Relaxed crystal structures

LaSCl (P21/c), relaxed in r2SCAN+rVV10:
{"group": "P2_1/c", "cell": {"a": 7.015, "b": 7.016, "c": 7.086, "beta": 101.14}, "sites": [["La", "4e", 0.3085, 0.04, 0.2082], ["S", "4e", 0.4436, 0.7548, 0.4883], ["Cl", "4e", 0.0629, 0.3355, 0.3351]]}

LaSCl (R-3m), relaxed in r2SCAN+rVV10:
{"group": "R-3m", "cell": {"a": 4.65, "c": 27.568}, "sites": [["La", "6c", 0, 0, 0.0994], ["S", "6c", 0, 0, 0.2039], ["Cl", "6c", 0, 0, 0.3794]]}

YSF (P213), relaxed in r2SCAN+rVV10:
{"group": "P2_13", "cell": {"a": 6.07}, "sites": [["Y", "4a", 0.0507, 0.0507, 0.0507], ["S", "4a", 0.3175, 0.3175, 0.3175], ["F", "4a", 0.6678, 0.6678, 0.6678]]}

AcSBr (P21/c), relaxed in r2SCAN+rVV10:
{"group": "P2_1/c", "cell": {"a": 7.373, "b": 7.382, "c": 7.174, "beta": 98.21}, "sites": [["Ac", "4e", 0.3112, 0.0299, 0.2147], ["S", "4e", 0.4562, 0.7573, 0.4938], ["Br", "4e", 0.0952, 0.4001, 0.276]]}

AcSCl (F-43m), relaxed in r2SCAN:
{"group": "F-43m", "cell": {"a": 7.059}, "sites": [["Ac", "4a", 0, 0, 0], ["S", "4c", 0.25, 0.25, 0.25], ["Cl", "4d", 0.75, 0.75, 0.75]]}

LaSCl (F-43m), relaxed in r2SCAN+rVV10:
{"group": "F-43m", "cell": {"a": 6.824}, "sites": [["La", "4a", 0, 0, 0], ["S", "4c", 0.25, 0.25, 0.25], ["Cl", "4d", 0.75, 0.75, 0.75]]}

ThOS (P213), relaxed in r2SCAN+rVV10:
{"group": "P2_13", "cell": {"a": 6.229}, "sites": [["Th", "4a", 0.0654, 0.0654, 0.0654], ["S", "4a", 0.3329, 0.3329, 0.3329], ["O", "4a", 0.6543, 0.6543, 0.6543]]}
